Relaxed structures from a DFT study of interstitial H in amorphous In-Zn oxide (In:Zn = 1:3)

They can include metastable forms and reference structures, such as a clean host or a free molecule. Learned potentials proposed many of the starting structures, and made any amorphous part.

A periodic cell (HIn18O81Zn54, charge -1), relaxed in HSE06:
154
Lattice="12.3486 0 0 0 12.3486 0 0 0 12.3486" pbc="T T T"
Zn 2.714 0.7 0.098
O 6.052 6.91 0.091
O 7.322 10.88 0.116
In 0.002 11.624 0.144
In 5.861 1.806 0.306
In 7.097 8.73 0.304
In 11.647 2.313 0.441
O 7.952 1.374 0.471
O 0.993 7.473 0.465
O 4.537 0.071 0.62
O 11.401 9.9 0.566
O 3.083 2.666 0.777
O 0.893 0.974 1.009
Zn 4.409 6.377 1.008
O 8.972 7.969 1.06
Zn 12.331 5.921 1.195
O 0.377 4.039 1.445
O 8.093 5.082 1.519
O 3.404 8.06 1.547
Zn 9.76 4.074 1.722
Zn 9.899 9.652 1.666
Zn 4.163 3.818 1.876
Zn 9.044 1.097 2.136
Zn 1.471 8.263 2.143
Zn 7.062 11.177 2.085
O 10.51 2.342 2.238
O 5.838 2.669 2.178
O 9.01 11.438 2.192
In 1.647 2.55 2.443
O 6.646 9.199 2.409
O 5.04 5.405 2.545
Zn 4.037 12.028 2.455
Zn 6.717 4.375 2.64
Zn 8.902 6.628 2.564
In 4.761 8.555 3.001
O 0.108 6.848 3.079
O 2.65 0.77 3.344
O 10.166 5.172 3.302
O 0.947 9.635 3.343
O 5.881 12.114 3.268
O 3.833 10.334 3.493
O 11.688 12.292 3.473
Zn 6.611 1.537 3.583
O 3.15 3.623 3.562
O 9.994 9.325 3.595
Zn 1.114 11.774 3.771
Zn 10.113 11.329 3.917
O 8.455 1.521 3.958
Zn 11.271 1.747 3.976
Zn 7.992 9.073 3.967
In 12.159 5.017 4.101
O 0.448 2.993 4.204
O 8.094 7.194 4.256
In 11.726 8.402 4.362
Zn 3.768 2.046 4.502
O 7.248 4.585 4.522
Zn 3.608 5.314 4.546
O 4.582 7.151 4.502
Zn 6.38 6.367 4.603
Zn 2.375 9.604 4.798
Zn 5.208 10.998 4.769
Zn 9.183 4.586 4.981
O 5.621 2.07 5.18
O 1.661 5.307 5.257
O 6.687 9.82 5.304
O 1.603 11.294 5.625
Zn 8.773 1.495 5.841
O 0.931 8.507 5.811
H 3.685 9.142 5.759
O 9.638 11.287 5.795
O 10.772 1.648 5.883
Zn 1.563 3.384 5.857
O 10.958 4.79 5.903
O 10.432 7.863 6.035
In 6.482 3.686 6.24
Zn 5.259 8.545 6.166
O 2.923 2.057 6.258
O 4.53 4.57 6.301
Zn 1.504 6.804 6.476
O 6.413 6.959 6.514
Zn 8.307 7.576 6.518
Zn 7.825 10.894 6.549
O 4.558 11.563 6.537
Zn 2.725 0.136 6.62
Zn 5.661 0.755 6.562
O 8.577 3.372 6.646
Zn 10.193 9.597 6.821
Zn 10.951 0.026 6.944
O 7.564 0.447 7.039
Zn 0.848 10.142 6.98
In 11.201 3.158 7.281
Zn 10.718 6.264 7.278
Zn 3.852 3.099 7.65
O 8.419 9.344 7.629
In 4.979 6.083 7.739
O 11.493 10.691 7.74
O 0.926 3.349 7.804
O 8.828 6.316 7.939
O 2.914 6.49 7.862
O 0.177 6.471 7.964
O 4.853 8.697 8.093
O 5.186 1.669 8.206
O 6.459 4.234 8.288
Zn 5.035 10.588 8.256
O 2.034 0.17 8.405
O 11.221 1.336 8.505
Zn 1.657 5.076 8.618
O 1.556 9.384 8.647
In 8.507 4.294 8.728
Zn 3.117 8.239 8.748
O 10.581 4.347 8.872
Zn 0.128 8.035 8.95
In 7.057 0.906 9.09
In 0.806 1.543 9.345
O 6.636 11.168 9.294
O 3.566 3.971 9.377
Zn 7.635 6.94 9.413
Zn 3.99 0.923 9.541
Zn 8.192 9.966 9.495
O 8.55 2.213 9.73
O 5.726 6.357 9.652
Zn 11.082 10.642 9.702
O 4.005 11.266 9.811
In 1.973 10.987 9.926
Zn 5.402 4.305 10.044
Zn 10.153 0.97 10.069
O 9.344 11.474 10.122
O 11.297 8.776 10.156
O 0.143 11.867 10.38
O 1.122 5.272 10.493
O 8.43 5.518 10.64
O 2.575 1.56 10.668
In 11.416 4.678 10.727
O 3.078 8.077 10.718
O 8.052 8.396 10.682
O 5.759 0.979 10.759
Zn 5.004 7.656 10.835
O 0.232 2.847 10.935
In 2.403 3.628 11.293
In 5.563 11.285 11.274
Zn 2.136 6.595 11.492
Zn 8.384 2.897 11.589
O 6.395 3.629 11.592
Zn 9.353 7.089 11.573
Zn 11.852 8.304 11.916
O 5.156 9.365 11.88
O 10.62 0.592 12.032
O 11.08 6.348 11.989
O 10.109 3.642 12.115
O 2.071 10.885 12.101
Zn 8.873 11.991 12.094
O 3.414 5.274 12.15
Zn 7.158 5.359 12.156
Zn 3.208 9.318 12.318

A periodic cell (In18O81Zn54), relaxed in r2SCAN:
153
Lattice="12.3486 0 0 0 12.3486 0 0 0 12.3486" pbc="T T T"
Zn 2.713 0.573 0.036
O 7.335 10.87 0.088
O 3.423 5.162 0.153
O 6.056 6.869 0.157
In 12.326 11.592 0.164
In 5.752 1.828 0.318
In 7.13 8.719 0.296
In 11.633 2.295 0.427
O 1.033 7.44 0.441
O 7.881 1.364 0.518
O 11.404 9.837 0.527
O 4.545 12.325 0.613
O 3.22 2.51 0.653
O 0.911 0.957 0.967
O 8.998 7.944 1.048
Zn 0.014 5.882 1.188
Zn 4.458 6.462 1.164
O 0.461 3.991 1.334
O 8.054 5.101 1.551
O 3.42 8.127 1.58
Zn 9.918 9.633 1.649
Zn 4.085 3.959 1.727
Zn 9.718 4.082 1.715
Zn 7.077 11.234 2.042
Zn 9.041 1.095 2.139
Zn 1.462 8.272 2.102
O 10.499 2.364 2.234
O 5.748 2.8 2.163
O 9.029 11.431 2.181
In 1.677 2.502 2.378
O 6.695 9.256 2.39
Zn 4.013 12.023 2.457
Zn 8.917 6.645 2.578
Zn 6.674 4.428 2.684
O 5.019 5.621 2.903
In 4.821 8.638 3.007
O 0.173 6.831 3.053
O 0.873 9.663 3.246
O 5.869 12.163 3.209
O 2.653 0.765 3.339
O 10.187 5.193 3.278
O 3.179 3.603 3.428
O 11.679 12.308 3.354
Zn 6.587 1.618 3.513
O 10.023 9.306 3.578
O 3.831 10.354 3.649
Zn 1.087 11.839 3.756
O 8.418 1.546 3.938
Zn 11.286 1.758 3.941
Zn 8.048 9.12 3.938
Zn 10.149 11.314 3.894
In 12.195 5.015 4.098
O 0.485 2.982 4.174
O 8.062 7.23 4.259
In 11.784 8.395 4.353
Zn 3.789 2.075 4.465
O 7.288 4.612 4.532
Zn 3.631 5.221 4.526
Zn 6.289 6.406 4.549
Zn 2.317 9.642 4.649
O 4.562 7.587 4.743
Zn 5.306 11.102 4.763
Zn 9.211 4.581 4.961
O 5.631 2.065 5.16
O 1.727 5.282 5.251
O 6.758 9.896 5.27
O 1.623 11.293 5.559
Zn 8.796 1.473 5.806
O 10.801 1.591 5.831
O 1.137 8.536 5.763
O 9.694 11.243 5.772
Zn 1.547 3.356 5.867
O 10.985 4.775 5.881
O 10.54 7.813 6.017
O 2.954 2.067 6.241
In 6.527 3.68 6.23
Zn 5.558 8.583 6.181
O 4.545 4.559 6.262
Zn 8.413 7.467 6.392
Zn 5.683 0.74 6.541
Zn 1.599 6.805 6.456
O 6.509 6.867 6.5
O 4.544 11.548 6.507
Zn 2.739 0.151 6.576
Zn 7.898 10.889 6.568
O 8.646 3.341 6.656
Zn 10.23 9.536 6.813
Zn 10.973 12.328 6.937
O 7.593 0.431 7.013
Zn 0.932 10.229 7.024
In 11.161 3.12 7.248
Zn 10.778 6.205 7.316
Zn 3.877 3.1 7.649
O 8.433 9.281 7.59
In 5.006 6.092 7.701
O 11.507 10.633 7.744
O 0.925 3.319 7.799
O 8.888 6.305 7.911
O 2.941 6.423 7.89
O 0.247 6.465 7.938
O 4.721 8.74 7.888
O 5.229 1.663 8.181
Zn 5.004 10.596 8.233
O 1.778 12.33 8.223
O 6.484 4.237 8.272
O 11.165 1.309 8.47
Zn 1.643 5.051 8.615
In 8.543 4.282 8.748
O 1.567 9.334 8.668
O 10.637 4.374 8.847
Zn 3.11 8.169 8.784
Zn 0.101 8.033 8.922
In 7.127 0.86 9.081
In 0.782 1.491 9.266
O 6.626 11.12 9.253
O 3.625 3.899 9.435
Zn 7.691 6.955 9.353
Zn 8.204 9.935 9.457
Zn 4.104 0.985 9.587
O 5.772 6.381 9.625
O 8.573 2.219 9.748
Zn 11.048 10.61 9.7
O 3.991 11.305 9.769
In 1.952 10.999 9.901
Zn 5.472 4.277 10.012
Zn 10.171 0.956 10.081
O 11.241 8.725 10.136
O 9.306 11.483 10.08
O 0.095 11.835 10.393
O 1.224 5.204 10.532
O 2.54 1.426 10.567
O 8.451 5.536 10.623
In 11.45 4.645 10.731
O 3.128 7.958 10.745
O 8.065 8.387 10.667
O 5.792 0.97 10.755
O 0.221 2.787 10.893
Zn 5.058 7.599 10.872
In 2.411 3.522 11.285
In 5.571 11.256 11.25
Zn 9.402 7.102 11.54
Zn 8.357 2.849 11.624
O 6.405 3.632 11.589
Zn 2.227 6.487 11.587
Zn 11.896 8.257 11.871
O 5.168 9.325 11.855
O 10.582 0.573 12.042
O 11.114 6.319 11.984
O 10.083 3.633 12.115
Zn 7.207 5.35 12.143
O 2.078 10.858 12.088
Zn 8.855 11.995 12.094
Zn 3.212 9.293 12.281

A periodic cell (HIn18O81Zn54, charge +1), relaxed in r2SCAN:
154
Lattice="12.3486 0 0 0 12.3486 0 0 0 12.3486" pbc="T T T"
O 7.313 10.862 0.145
In 0.029 11.568 0.142
O 3.496 5.16 0.217
O 6.047 6.837 0.188
In 5.759 1.844 0.274
In 7.077 8.706 0.297
O 11.22 9.862 0.265
In 11.667 2.229 0.356
O 7.883 1.383 0.519
O 4.569 0.007 0.566
O 3.262 2.49 0.586
O 1.029 7.36 0.552
O 0.946 0.932 0.927
O 9.015 8.001 0.918
O 0.548 3.917 1.205
Zn 0.009 5.803 1.319
Zn 4.48 6.462 1.261
Zn 4.175 3.923 1.645
Zn 9.922 4.115 1.59
O 8.126 4.974 1.568
O 3.433 8.145 1.562
Zn 9.871 9.684 1.61
Zn 9.04 1.129 2.148
O 5.804 2.886 2.115
Zn 7.085 11.119 2.102
O 10.557 2.33 2.192
Zn 1.556 8.211 2.205
In 1.731 2.524 2.345
Zn 8.993 6.645 2.299
O 9.031 11.485 2.254
O 6.668 9.134 2.441
Zn 4.012 12.015 2.381
Zn 7.413 3.757 2.861
O 10.388 5.31 3.063
In 4.744 8.543 3.144
O 0.293 6.839 3.151
O 5.886 12.098 3.212
O 2.698 0.836 3.318
O 4.87 6.262 3.258
O 0.9 9.632 3.291
O 3.264 3.707 3.358
O 11.791 12.278 3.389
Zn 6.352 1.528 3.507
O 10.025 9.283 3.514
O 3.803 10.421 3.454
O 8.212 1.975 3.739
Zn 1.209 11.712 3.733
Zn 11.401 1.751 3.874
Zn 8.058 8.976 3.948
Zn 10.264 11.265 3.873
O 8.262 7.049 4.102
O 0.54 3.024 4.156
In 12.245 5.048 4.184
Zn 6.46 6.296 4.36
In 11.744 8.387 4.377
Zn 3.739 2.164 4.483
O 7.426 4.596 4.606
Zn 3.584 5.279 4.554
Zn 2.407 9.476 4.727
Zn 5.203 11.012 4.711
Zn 9.258 5.309 4.781
O 3.889 8.23 5.043
O 5.594 2.133 5.183
O 6.759 9.854 5.224
O 1.733 5.285 5.342
O 1.759 11.211 5.543
Zn 8.693 1.687 5.628
O 10.686 1.684 5.695
O 10.863 4.921 5.841
O 9.771 11.199 5.752
Zn 1.511 3.353 5.91
O 0.922 8.53 5.854
O 10.387 7.848 6.065
O 6.401 6.975 6.239
Zn 5.393 8.691 6.182
O 2.932 2.084 6.274
In 6.576 3.713 6.276
O 4.572 4.608 6.257
Zn 7.892 10.94 6.436
Zn 5.659 0.73 6.49
Zn 1.565 6.852 6.507
O 4.558 11.519 6.492
Zn 2.752 0.148 6.568
Zn 8.256 7.613 6.608
Zn 10.865 0.096 6.83
O 7.598 0.471 6.862
O 8.627 3.244 6.898
Zn 10.229 9.568 6.882
Zn 1.006 10.192 6.986
In 10.926 3.195 7.187
Zn 10.695 6.27 7.409
Zn 3.929 3.158 7.625
In 5.006 6.192 7.646
O 8.403 9.388 7.579
O 0.782 3.399 7.75
O 11.569 10.754 7.707
O 2.921 6.45 7.916
O 8.753 6.333 7.973
O 0.187 6.494 7.998
O 4.793 8.687 8.024
O 5.228 1.674 8.138
Zn 4.977 10.591 8.236
O 1.676 12.344 8.169
O 6.436 4.304 8.286
O 11.141 1.317 8.386
Zn 1.598 5.103 8.63
H 11.769 11.004 8.645
O 1.532 9.338 8.696
O 10.59 4.457 8.85
Zn 3.101 8.183 8.848
In 8.488 4.278 8.85
In 7.119 0.917 8.99
Zn 0.106 8.064 9.014
In 0.8 1.655 9.065
O 6.596 11.195 9.198
O 3.571 3.84 9.448
Zn 8.074 9.948 9.425
Zn 7.578 6.922 9.458
Zn 4.112 1.022 9.584
O 5.675 6.369 9.633
O 3.957 11.324 9.745
O 8.609 2.15 9.756
In 1.906 11.077 9.88
Zn 10.238 0.797 10.015
Zn 5.399 4.318 10.022
O 9.228 11.409 10.188
O 11.059 8.355 10.251
O 12.233 11.442 10.303
O 2.47 1.355 10.501
O 1.23 5.206 10.568
O 7.993 8.423 10.642
Zn 10.672 10.21 10.575
O 5.803 0.983 10.712
In 11.457 4.647 10.73
O 8.423 5.546 10.687
O 0.215 2.763 10.801
O 3.069 7.944 10.8
Zn 4.999 7.575 10.913
In 5.578 11.273 11.225
In 2.359 3.483 11.279
Zn 9.465 7.148 11.394
O 6.408 3.627 11.541
Zn 8.37 2.821 11.593
Zn 2.238 6.453 11.679
O 5.158 9.335 11.805
O 10.619 0.506 12.011
O 10.117 3.557 12.047
Zn 11.887 8.076 12.015
O 11.061 6.196 12.137
O 2.068 10.879 12.069
Zn 8.784 12.067 12.118
Zn 7.187 5.296 12.228
Zn 2.737 0.566 12.343
Zn 3.214 9.312 12.305

A periodic cell (HIn18O81Zn54, charge +1), relaxed in HSE06:
154
Lattice="12.3486 0 0 0 12.3486 0 0 0 12.3486" pbc="T T T"
O 7.302 10.859 0.138
In 0.037 11.568 0.098
O 3.521 5.163 0.227
O 6.056 6.845 0.189
In 5.81 1.823 0.274
In 7.078 8.711 0.288
O 11.239 9.868 0.268
In 11.667 2.213 0.36
O 7.905 1.375 0.511
O 4.567 0.039 0.561
O 3.177 2.508 0.593
O 1.02 7.342 0.559
O 0.921 0.906 0.938
O 9.007 8.001 0.914
O 0.501 3.906 1.239
Zn 12.337 5.8 1.323
Zn 4.488 6.473 1.272
Zn 4.162 3.893 1.628
Zn 9.93 4.088 1.599
O 8.132 4.949 1.564
O 3.43 8.154 1.561
Zn 9.884 9.673 1.608
O 5.796 2.861 2.102
Zn 7.086 11.111 2.098
Zn 9.04 1.117 2.154
O 10.559 2.306 2.191
Zn 1.551 8.194 2.208
O 9.032 11.473 2.249
In 1.717 2.533 2.343
Zn 8.981 6.626 2.286
O 6.66 9.131 2.431
Zn 4.022 12.042 2.386
Zn 7.393 3.754 2.861
O 10.394 5.3 3.058
In 4.738 8.562 3.128
O 0.278 6.832 3.17
O 5.894 12.101 3.21
O 2.692 0.854 3.31
O 3.258 3.712 3.348
O 4.875 6.283 3.263
O 0.905 9.618 3.299
O 3.809 10.433 3.436
Zn 6.356 1.526 3.525
O 10.041 9.278 3.515
O 11.792 12.283 3.469
O 8.21 1.978 3.738
Zn 1.214 11.715 3.746
Zn 11.402 1.762 3.89
Zn 8.059 8.967 3.935
Zn 10.262 11.254 3.873
O 8.261 7.046 4.088
O 0.539 3.036 4.157
In 12.24 5.045 4.188
Zn 6.461 6.305 4.374
In 11.754 8.386 4.378
Zn 3.729 2.18 4.482
Zn 3.58 5.279 4.542
O 7.42 4.599 4.604
Zn 2.41 9.483 4.722
Zn 5.203 11.006 4.702
Zn 9.259 5.312 4.766
O 3.909 8.259 5.022
O 5.593 2.154 5.188
O 6.763 9.853 5.219
O 1.728 5.286 5.336
Zn 8.693 1.7 5.636
O 1.775 11.206 5.554
O 10.68 1.709 5.714
O 10.864 4.919 5.838
O 0.924 8.523 5.849
O 9.76 11.216 5.755
Zn 1.506 3.357 5.913
O 10.396 7.864 6.06
Zn 5.394 8.69 6.184
O 2.931 2.093 6.273
In 6.578 3.732 6.273
O 4.58 4.619 6.262
O 6.398 6.974 6.259
Zn 7.887 10.951 6.429
Zn 5.658 0.755 6.498
Zn 1.56 6.846 6.509
O 4.574 11.534 6.485
Zn 2.756 0.151 6.576
Zn 8.243 7.627 6.65
Zn 10.877 0.106 6.821
O 7.591 0.482 6.871
O 8.62 3.265 6.893
Zn 10.215 9.587 6.867
Zn 1.007 10.174 6.978
In 10.923 3.202 7.198
Zn 10.698 6.282 7.384
Zn 3.941 3.161 7.622
In 4.998 6.19 7.649
O 8.4 9.403 7.582
O 11.58 10.756 7.693
O 0.773 3.398 7.753
O 2.923 6.449 7.916
O 8.762 6.332 7.983
O 0.183 6.5 8.001
O 4.79 8.702 8.022
O 1.688 0.022 8.182
O 5.228 1.678 8.153
Zn 4.976 10.606 8.238
O 6.446 4.304 8.28
O 11.151 1.32 8.388
Zn 1.578 5.114 8.636
H 11.781 11.006 8.626
O 1.545 9.345 8.7
In 8.491 4.282 8.838
O 10.585 4.436 8.867
Zn 3.11 8.18 8.854
In 7.105 0.918 8.99
Zn 0.12 8.07 9.019
In 0.795 1.665 9.066
O 6.593 11.207 9.209
Zn 8.066 9.953 9.432
O 3.579 3.824 9.458
Zn 7.568 6.905 9.47
Zn 4.114 1.025 9.603
O 5.665 6.365 9.621
O 8.595 2.139 9.74
O 3.957 11.332 9.751
In 1.912 11.088 9.865
Zn 10.231 0.789 10.003
Zn 5.409 4.308 10.017
O 9.239 11.392 10.193
O 11.071 8.352 10.253
O 12.244 11.434 10.283
O 2.463 1.364 10.499
O 1.229 5.188 10.577
O 7.986 8.415 10.64
Zn 10.691 10.204 10.574
O 5.811 0.976 10.719
In 11.457 4.627 10.74
O 8.414 5.53 10.683
O 0.217 2.757 10.807
O 3.074 7.922 10.804
Zn 5.001 7.563 10.924
In 5.571 11.276 11.226
In 2.355 3.474 11.258
Zn 9.46 7.139 11.386
O 6.412 3.613 11.547
Zn 8.386 2.815 11.576
Zn 2.243 6.435 11.699
O 5.163 9.342 11.795
O 10.632 0.501 11.995
O 10.13 3.542 12.048
Zn 11.883 8.069 12.02
O 2.069 10.881 12.042
O 11.058 6.186 12.12
Zn 8.789 12.055 12.108
Zn 7.182 5.289 12.231
Zn 2.723 0.58 12.345
Zn 3.217 9.306 12.287

A periodic cell (HIn18O81Zn54, charge +1), relaxed in r2SCAN:
154
Lattice="12.3486 0 0 0 12.3486 0 0 0 12.3486" pbc="T T T"
Zn 2.637 0.574 0.045
Zn 3.253 9.234 0.003
O 6.092 6.828 0.137
O 7.34 10.864 0.115
O 3.484 5.169 0.168
In 5.839 1.836 0.265
In 7.127 8.697 0.294
In 11.696 2.185 0.39
O 7.938 1.348 0.453
O 1.028 7.42 0.464
O 11.41 9.996 0.538
O 4.547 0.085 0.571
O 3.045 2.525 0.617
O 9.022 7.958 0.995
O 0.904 0.855 1.102
Zn 12.299 5.872 1.153
Zn 4.542 6.428 1.209
O 0.366 3.995 1.424
O 8.089 5.067 1.541
In 0.469 11.125 1.502
Zn 4.048 3.904 1.585
O 3.472 8.045 1.618
Zn 9.886 9.638 1.591
Zn 9.783 4.01 1.688
Zn 8.974 1.102 2.138
O 5.725 2.889 2.089
Zn 7.096 11.208 2.064
O 10.554 2.221 2.181
Zn 1.592 8.022 2.211
O 9.063 11.457 2.216
In 1.679 2.555 2.373
O 6.68 9.224 2.396
Zn 4.065 12.1 2.399
Zn 8.984 6.621 2.504
Zn 6.662 4.482 2.655
O 5.081 5.976 3.148
O 0.187 6.817 3.076
In 4.804 8.636 3.091
O 0.947 9.641 3.064
O 10.23 5.136 3.22
O 5.936 12.242 3.184
O 2.749 0.898 3.374
O 3.238 3.72 3.353
O 11.909 12.146 3.371
Zn 6.57 1.704 3.49
O 10.052 9.312 3.526
O 3.84 10.487 3.469
O 8.414 1.721 3.894
Zn 11.321 1.694 3.88
Zn 8.055 9.113 3.916
Zn 10.199 11.292 3.879
In 12.225 4.964 4.057
Zn 1.31 12.168 4.139
O 0.526 2.919 4.196
O 8.174 7.225 4.211
In 11.75 8.381 4.344
Zn 3.798 2.216 4.49
O 7.317 4.576 4.497
Zn 3.599 5.26 4.547
Zn 6.456 6.394 4.49
Zn 2.415 9.555 4.661
Zn 5.264 11.132 4.687
Zn 9.239 4.515 4.894
O 3.91 8.153 4.896
O 5.635 2.112 5.154
O 6.708 9.892 5.208
O 1.704 5.286 5.27
O 10.81 1.543 5.744
O 1.803 11.209 5.66
O 9.691 11.23 5.728
Zn 8.788 1.477 5.756
O 10.992 4.765 5.834
O 0.986 8.596 5.752
Zn 1.54 3.364 5.922
O 10.458 7.816 5.991
Zn 5.344 8.707 6.148
In 6.531 3.716 6.218
O 2.955 2.062 6.26
O 4.534 4.601 6.265
O 6.349 6.996 6.319
Zn 1.542 6.877 6.431
Zn 8.33 7.529 6.374
Zn 5.678 0.734 6.479
Zn 7.863 10.883 6.491
O 4.597 11.501 6.517
O 8.675 3.33 6.626
Zn 2.841 0.143 6.732
Zn 10.219 9.521 6.826
Zn 10.936 12.296 6.909
O 7.588 0.428 6.965
Zn 0.932 10.266 7.128
In 11.135 3.116 7.188
Zn 10.716 6.22 7.239
O 8.386 9.298 7.544
Zn 3.884 3.124 7.661
In 4.937 6.198 7.66
O 0.886 3.317 7.807
O 8.797 6.301 7.833
O 11.46 10.62 7.778
O 2.856 6.448 7.887
O 0.162 6.51 7.927
O 4.674 8.684 7.964
O 5.153 1.6 8.143
O 6.482 4.216 8.243
Zn 4.937 10.552 8.295
O 1.727 12.233 8.26
O 11.129 1.31 8.375
Zn 1.52 5.093 8.572
In 8.536 4.292 8.704
O 10.624 4.355 8.823
O 1.465 9.332 8.816
Zn 3.017 8.176 8.85
In 7.033 0.863 9.02
Zn 12.343 8.023 8.993
In 0.704 1.406 9.284
Zn 7.675 6.946 9.341
O 6.563 11.12 9.258
Zn 8.142 9.938 9.404
O 3.662 3.867 9.458
Zn 4.059 0.93 9.587
O 5.762 6.371 9.576
O 8.483 2.235 9.679
Zn 9.979 0.965 9.843
Zn 11.049 10.592 9.776
O 3.905 11.247 9.849
Zn 5.496 4.304 9.993
O 9.263 11.462 10.038
In 1.848 11.002 10.097
O 11.128 8.684 10.249
O 0.009 11.899 10.43
O 1.214 5.199 10.518
O 2.493 1.366 10.555
O 8.513 5.555 10.576
O 8.031 8.402 10.627
O 5.769 0.964 10.72
In 11.415 4.631 10.725
O 3.139 7.924 10.8
O 0.229 2.778 10.891
Zn 5.063 7.569 10.868
In 2.392 3.496 11.184
In 5.549 11.252 11.274
H 11.337 0.031 11.438
Zn 9.503 7.238 11.389
Zn 8.389 2.869 11.566
O 6.458 3.644 11.558
Zn 2.215 6.454 11.612
O 10.568 0.609 11.803
O 5.186 9.306 11.864
O 11.107 6.315 11.966
Zn 11.938 8.36 11.974
Zn 8.842 11.968 12.009
O 10.117 3.562 12.117
Zn 7.313 5.361 12.111
O 2.095 10.795 12.333

A periodic cell (HIn18O81Zn54, charge +1), relaxed in HSE06:
154
Lattice="12.3486 0 0 0 12.3486 0 0 0 12.3486" pbc="T T T"
Zn 2.624 0.585 0.045
O 6.093 6.837 0.142
O 7.336 10.86 0.102
O 3.505 5.171 0.187
In 5.874 1.824 0.263
In 7.126 8.701 0.281
In 11.695 2.176 0.393
O 7.952 1.337 0.451
O 1.024 7.397 0.467
O 4.548 0.11 0.562
O 2.99 2.541 0.621
O 11.425 9.977 0.569
O 9.004 7.955 0.997
O 0.89 0.841 1.113
Zn 12.291 5.861 1.151
Zn 4.548 6.439 1.234
O 0.347 3.983 1.429
O 8.085 5.048 1.547
In 0.476 11.119 1.496
Zn 4.043 3.879 1.583
O 3.472 8.058 1.619
Zn 9.888 9.622 1.602
Zn 9.785 3.995 1.695
Zn 8.989 1.083 2.141
O 5.727 2.875 2.073
Zn 7.098 11.21 2.052
O 10.559 2.207 2.177
Zn 1.579 8.018 2.203
O 9.06 11.44 2.224
In 1.664 2.561 2.375
O 6.67 9.23 2.381
Zn 4.076 12.145 2.398
Zn 8.961 6.603 2.511
Zn 6.65 4.476 2.666
O 5.088 5.927 3.143
O 0.175 6.811 3.092
In 4.788 8.711 3.057
O 0.959 9.645 3.056
O 10.231 5.125 3.228
O 5.943 12.25 3.176
O 3.226 3.707 3.35
O 2.738 0.913 3.368
O 11.917 12.142 3.382
Zn 6.571 1.707 3.504
O 10.065 9.304 3.535
O 3.832 10.53 3.461
O 8.416 1.714 3.889
Zn 11.329 1.69 3.885
Zn 8.045 9.109 3.906
Zn 10.213 11.278 3.879
In 12.216 4.963 4.066
Zn 1.321 12.16 4.135
O 0.519 2.932 4.191
O 8.156 7.231 4.211
In 11.751 8.37 4.344
Zn 3.79 2.217 4.495
O 7.314 4.58 4.506
Zn 3.597 5.236 4.539
Zn 6.442 6.395 4.494
Zn 2.415 9.562 4.657
Zn 5.264 11.146 4.682
Zn 9.24 4.502 4.898
O 3.939 8.191 4.853
O 5.634 2.131 5.162
O 6.709 9.907 5.198
O 1.701 5.288 5.26
O 0.985 8.588 5.737
O 1.803 11.21 5.667
O 9.692 11.246 5.728
Zn 8.79 1.487 5.756
O 10.811 1.561 5.755
O 10.998 4.757 5.842
Zn 1.533 3.368 5.92
O 10.464 7.829 5.986
Zn 5.347 8.713 6.138
In 6.533 3.732 6.22
O 2.953 2.072 6.262
O 4.542 4.611 6.277
O 6.333 6.997 6.324
Zn 1.529 6.866 6.433
Zn 8.316 7.534 6.393
Zn 5.68 0.762 6.496
Zn 7.863 10.898 6.48
O 4.607 11.525 6.51
O 8.668 3.339 6.622
Zn 2.838 0.148 6.732
Zn 10.206 9.536 6.814
Zn 10.947 12.302 6.907
O 7.584 0.439 6.974
Zn 0.934 10.242 7.113
In 11.144 3.119 7.2
Zn 10.716 6.231 7.219
O 8.382 9.309 7.537
Zn 3.893 3.127 7.666
In 4.923 6.21 7.655
O 0.878 3.327 7.803
O 8.801 6.295 7.837
O 11.471 10.615 7.763
O 0.153 6.516 7.932
O 2.854 6.456 7.886
O 4.67 8.704 7.949
O 5.151 1.604 8.164
O 6.502 4.2 8.242
Zn 4.935 10.569 8.294
O 1.752 12.266 8.279
O 11.148 1.312 8.375
Zn 1.505 5.103 8.582
In 8.542 4.289 8.697
O 10.615 4.326 8.845
O 1.485 9.347 8.814
Zn 3.032 8.181 8.856
In 7.023 0.865 9.02
Zn 0.018 8.037 8.993
In 0.703 1.406 9.298
Zn 7.665 6.927 9.35
O 6.562 11.131 9.263
Zn 8.135 9.937 9.405
O 3.662 3.856 9.472
Zn 4.06 0.928 9.611
O 5.747 6.367 9.557
O 8.479 2.216 9.671
Zn 9.983 0.96 9.829
Zn 11.065 10.593 9.767
O 3.905 11.249 9.86
Zn 5.503 4.293 9.982
O 9.276 11.454 10.034
In 1.852 11.017 10.085
O 11.157 8.692 10.25
O 0.021 11.901 10.423
O 1.214 5.182 10.531
O 2.489 1.378 10.561
O 8.493 5.541 10.579
O 8.028 8.393 10.624
O 5.783 0.954 10.728
In 11.417 4.611 10.733
O 3.145 7.905 10.8
O 0.225 2.771 10.898
Zn 5.066 7.551 10.88
In 2.388 3.492 11.182
In 5.548 11.254 11.273
H 11.338 0.037 11.431
Zn 9.486 7.209 11.402
Zn 8.398 2.861 11.553
O 6.463 3.629 11.556
Zn 2.229 6.435 11.628
O 10.577 0.608 11.793
O 5.192 9.313 11.856
O 11.104 6.298 11.954
Zn 11.94 8.354 11.977
Zn 8.838 11.968 11.985
O 10.123 3.551 12.117
Zn 7.293 5.349 12.125
Zn 3.256 9.231 12.332
O 2.092 10.792 12.319
